Relaxed structures from a DFT study of interstitial Cl in amorphous In-Ga oxide (In:Ga = 1:5)

They can include metastable forms and reference structures, such as a clean host or a free molecule. Learned potentials proposed many of the starting structures, and made any amorphous part.

A periodic cell (ClGa60In12O108, charge -1), relaxed in r2SCAN:
181
Lattice="13.0567 0 0 0 13.0567 0 0 0 13.0567" pbc="T T T"
O 5.162 10.678 0.038
Ga 11.367 1.206 0.154
O 12.508 10.229 0.218
O 12.654 2.531 0.374
Ga 9.625 5.423 0.388
In 1.017 11.582 0.448
O 1.765 0.501 0.582
O 6.001 5.534 0.582
In 7.139 10.451 0.588
Ga 6.339 1.333 0.802
O 4.598 0.469 0.863
Ga 12.142 4.215 0.904
O 12.851 7.432 0.905
O 9.826 8.745 0.925
Ga 2.303 4.037 1.186
O 3.32 5.518 1.227
O 11.154 12.88 1.321
Ga 2.98 8.732 1.529
Ga 9.686 11.739 1.502
O 0.657 4.842 1.575
Ga 3.048 1.066 1.739
O 8.488 6.307 1.675
O 4.543 7.813 1.82
O 2.262 10.355 1.772
O 10.81 5.05 1.906
In 11.646 9.159 1.875
Cl 9.941 2.225 1.954
O 7.944 12.016 2.106
Ga 6.806 5.576 2.237
O 7.282 9.113 2.237
O 3.035 2.782 2.312
Ga 8.784 8.007 2.299
Ga 0.499 6.592 2.376
O 6.701 1.568 2.561
O 2.067 7.553 2.645
O 0.338 11.794 2.661
O 10.692 10.861 2.753
Ga 3.43 6.312 2.91
O 7.692 4.125 2.991
Ga 5.785 8.375 3.06
Ga 11.774 12.508 3.111
Ga 1.156 10.291 3.285
O 2.704 0.322 3.438
O 5.17 4.588 3.375
O 13.011 8.868 3.416
Ga 7.195 13.001 3.426
In 9.688 4.34 3.513
O 6.586 6.805 3.629
O 10.093 8.078 3.56
O 12.668 1.234 3.664
Ga 6.348 3.065 3.748
O 2.369 4.943 3.699
O 5.551 12.212 3.713
O 13.004 6.191 4.084
O 4.778 9.438 4.125
Ga 3.491 3.514 4.189
Ga 4.318 0.371 4.361
Ga 1.287 1.118 4.402
O 4.785 2.118 4.434
O 4.041 6.999 4.538
O 10.751 12.953 4.635
O 2.204 10.21 4.716
Ga 0.872 4.549 4.792
Ga 11.429 1.828 4.93
O 9.8 2.68 4.851
Ga 5.37 5.75 4.948
O 1.854 2.781 4.962
O 12.191 3.799 4.986
O 7.718 0.596 5.067
Ga 12.948 7.783 5.093
Ga 10.042 8.79 5.218
Ga 5.127 10.889 5.17
Ga 3.257 8.617 5.256
O 9.644 5.398 5.398
O 6.919 3.292 5.569
O 9.219 10.374 5.623
Ga 8.369 2.182 5.846
O 4.347 4.377 5.81
O 11.798 9.139 5.753
O 1.048 0.037 5.915
O 1.591 7.841 5.851
O 4.187 12.454 5.887
O 6.751 10.921 6.006
Ga 10.054 11.981 6.008
Ga 11.312 4.946 6.206
O 6.499 6.257 6.333
In 2.288 11.441 6.429
O 1.59 4.948 6.541
Ga 8.357 6.125 6.542
O 8.824 7.959 6.454
O 3.905 9.929 6.481
O 12.089 6.606 6.589
O 11.548 1.39 6.761
Ga 5.307 3.072 6.77
Ga 7.846 9.614 6.882
In 6.871 12.787 6.878
Ga 2.069 6.636 7.157
O 3.63 2.297 7.302
O 3.769 7.236 7.299
O 8.913 12.778 7.291
Ga 0.128 0.73 7.357
Ga 2.277 3.484 7.439
Ga 12.155 10.04 7.357
O 6.077 1.489 7.544
O 11.138 11.55 7.492
O 8.885 2.427 7.641
Ga 5.555 7.229 7.606
O 6.265 8.91 7.633
O 0.861 10.35 7.605
O 0.833 2.41 7.838
O 11.318 4.183 7.83
Ga 10.735 2.509 8.085
O 8.379 5.172 8.147
O 5.916 3.988 8.377
Ga 12.152 7.005 8.415
In 4.589 10.096 8.399
O 3 12.114 8.372
In 4.258 0.705 8.531
O 11.43 8.745 8.519
O 8.808 10.193 8.462
O 5.676 11.99 8.467
Ga 7.676 3.412 8.672
O 0.947 6.707 8.692
Ga 9.499 11.901 8.803
O 0.334 12.92 8.932
O 2.567 4.244 9.245
O 5.774 6.861 9.381
Ga 9.778 8.926 9.384
In 1.545 11.099 9.498
O 11.649 1.806 9.575
Ga 0.278 2.583 9.572
O 11.005 6.361 9.696
O 3.036 9.638 9.729
Ga 5.506 5.099 9.803
O 8.29 7.894 9.792
Ga 1.45 5.52 10.03
In 8.841 5.912 10.053
O 8.002 12.328 10.113
O 4.512 2.044 10.204
Ga 6.348 11.663 10.161
O 7.601 2.336 10.29
O 9.82 3.912 10.256
O 0.03 4.298 10.257
O 5.764 9.931 10.256
O 10.423 12.324 10.324
Ga 12.159 12.895 10.312
O 1.635 1.936 10.629
Ga 11.4 4.825 10.645
Ga 6.581 8.252 10.663
O 12.936 11.117 10.688
Ga 3.183 3.198 10.847
O 7.068 4.963 10.803
Ga 6.079 1.547 11.149
O 0.029 8.195 11.09
O 10.379 9.339 11.097
O 5.213 12.804 11.083
O 4.367 4.699 11.187
Ga 9.012 2.813 11.484
Ga 12.172 9.684 11.515
In 3.868 9.534 11.623
O 1.896 6.049 11.703
O 5.081 7.835 11.717
Ga 8.933 12.77 11.662
O 12.68 0.446 12.008
O 9.295 6.593 12.041
O 9.895 1.309 12.057
O 2.714 11.407 12.08
O 7.552 8.997 12.159
Ga 9.272 8.409 12.264
Ga 1.051 1.735 12.411
Ga 0.924 7.467 12.446
O 7.282 0.573 12.466
Ga 6.728 4.343 12.509
O 11.263 4.845 12.475
O 2.396 3.116 12.649
In 4.108 6.307 12.6
Ga 4.286 12.233 12.619
O 5.858 2.707 12.685
O 2.596 8.293 12.843
O 8.52 3.933 12.897
O 9.002 11.366 12.881

A periodic cell (ClGa60In12O108, charge -1), relaxed in HSE06:
181
Lattice="13.0567 0 0 0 13.0567 0 0 0 13.0567" pbc="T T T"
O 5.206 10.677 0.034
Ga 11.363 1.202 0.15
O 12.549 10.243 0.215
O 12.648 2.524 0.389
Ga 9.622 5.414 0.39
In 1.073 11.559 0.503
O 1.755 0.499 0.579
O 5.998 5.532 0.576
In 7.16 10.428 0.597
Ga 6.341 1.343 0.802
O 4.601 0.48 0.875
Ga 12.131 4.201 0.918
O 12.861 7.443 0.905
O 9.851 8.73 0.926
Ga 2.302 4.051 1.173
O 3.318 5.533 1.209
O 11.145 12.894 1.334
Ga 2.977 8.717 1.53
Ga 9.683 11.753 1.51
O 0.65 4.843 1.561
Ga 3.041 1.083 1.723
O 8.483 6.31 1.662
O 4.542 7.826 1.843
O 2.281 10.338 1.813
Cl 9.931 2.23 1.941
O 10.794 5.031 1.913
In 11.668 9.174 1.856
O 7.951 12.004 2.125
Ga 6.806 5.58 2.229
O 7.289 9.098 2.236
O 3.029 2.794 2.291
Ga 8.796 8.003 2.293
Ga 0.495 6.583 2.368
O 6.712 1.566 2.559
O 2.057 7.54 2.628
O 10.705 10.857 2.73
O 0.346 11.77 2.68
Ga 3.424 6.314 2.904
O 7.684 4.128 2.986
Ga 5.791 8.376 3.074
Ga 11.783 12.496 3.11
Ga 1.167 10.271 3.315
O 2.704 0.337 3.419
O 5.169 4.583 3.364
O 13.003 8.869 3.416
Ga 7.199 13.002 3.431
In 9.668 4.327 3.51
O 6.577 6.794 3.623
O 10.075 8.074 3.572
O 12.669 1.217 3.669
Ga 6.338 3.066 3.738
O 2.369 4.94 3.688
O 5.562 12.21 3.726
O 13.009 6.187 4.077
Ga 3.493 3.515 4.176
O 4.824 9.412 4.193
Ga 4.315 0.364 4.342
Ga 1.291 1.119 4.394
O 4.776 2.111 4.405
O 4.035 6.992 4.529
O 10.761 12.931 4.639
O 2.222 10.19 4.737
O 9.803 2.672 4.838
Ga 0.878 4.543 4.788
Ga 11.429 1.816 4.92
O 1.854 2.783 4.937
Ga 5.368 5.751 4.933
O 12.199 3.796 4.984
O 7.733 0.58 5.075
Ga 12.943 7.776 5.085
Ga 10.027 8.786 5.22
Ga 5.131 10.896 5.19
Ga 3.282 8.597 5.314
O 9.629 5.383 5.394
O 6.915 3.272 5.554
O 9.205 10.368 5.628
Ga 8.368 2.177 5.831
O 4.363 4.371 5.79
O 11.785 9.116 5.756
O 1.061 0.05 5.913
O 1.578 7.839 5.853
O 4.167 12.449 5.861
Ga 10.045 11.971 6.01
O 6.741 10.932 6.053
Ga 11.305 4.939 6.188
O 6.491 6.257 6.329
In 2.291 11.447 6.421
O 1.609 4.945 6.534
Ga 8.349 6.123 6.54
O 8.812 7.954 6.454
O 3.903 9.949 6.513
O 12.087 6.589 6.584
O 11.559 1.391 6.747
Ga 5.309 3.075 6.764
Ga 7.846 9.611 6.895
In 6.882 12.792 6.898
Ga 2.056 6.638 7.15
O 3.759 7.266 7.239
Ga 0.14 0.744 7.349
O 3.628 2.324 7.31
O 8.914 12.767 7.303
Ga 12.146 10.025 7.351
O 6.046 1.474 7.517
Ga 2.27 3.493 7.461
O 11.121 11.524 7.489
O 8.88 2.426 7.627
Ga 5.545 7.234 7.597
O 6.262 8.908 7.643
O 0.848 10.366 7.588
O 0.829 2.422 7.846
O 11.293 4.179 7.809
Ga 10.735 2.503 8.061
O 8.375 5.179 8.152
O 5.929 3.976 8.377
Ga 12.142 6.987 8.402
In 4.611 10.113 8.408
O 2.968 12.164 8.352
In 4.244 0.721 8.515
O 11.426 8.727 8.512
O 8.817 10.177 8.471
O 5.659 12.009 8.488
Ga 7.692 3.42 8.669
O 0.941 6.696 8.686
Ga 9.502 11.885 8.807
O 0.313 12.931 8.921
O 2.554 4.249 9.257
O 5.747 6.855 9.367
Ga 9.787 8.916 9.396
In 1.532 11.117 9.457
O 11.636 1.816 9.556
Ga 0.259 2.588 9.576
O 11.002 6.352 9.693
O 3.057 9.71 9.739
Ga 5.515 5.095 9.795
O 8.292 7.888 9.809
Ga 1.435 5.521 10.035
In 8.84 5.911 10.057
O 8.003 12.313 10.122
O 4.499 2.03 10.206
Ga 6.341 11.677 10.175
O 7.594 2.35 10.287
O 9.811 3.924 10.272
O 0.014 4.307 10.253
O 5.778 9.938 10.262
O 10.419 12.326 10.321
Ga 12.152 12.897 10.306
O 1.615 1.952 10.633
Ga 11.39 4.831 10.663
Ga 6.585 8.261 10.674
O 12.944 11.125 10.665
Ga 3.176 3.193 10.846
O 7.066 4.979 10.806
O 0.04 8.211 11.1
O 10.397 9.33 11.104
O 5.227 12.813 11.113
Ga 6.074 1.557 11.151
O 4.366 4.698 11.172
Ga 9.004 2.81 11.484
Ga 12.193 9.703 11.514
In 3.873 9.546 11.629
O 1.899 6.068 11.693
O 5.071 7.839 11.707
Ga 8.927 12.771 11.664
O 12.658 0.48 11.985
O 9.316 6.584 12.037
O 9.887 1.309 12.057
O 2.751 11.394 12.149
O 7.568 8.977 12.173
Ga 9.29 8.396 12.267
Ga 1.038 1.734 12.411
Ga 0.933 7.48 12.448
O 7.289 0.601 12.467
Ga 6.728 4.347 12.505
O 11.263 4.837 12.489
O 2.387 3.119 12.643
In 4.114 6.298 12.58
Ga 4.321 12.228 12.647
O 5.859 2.713 12.682
O 2.6 8.311 12.841
O 8.513 3.934 12.89
O 8.991 11.378 12.894
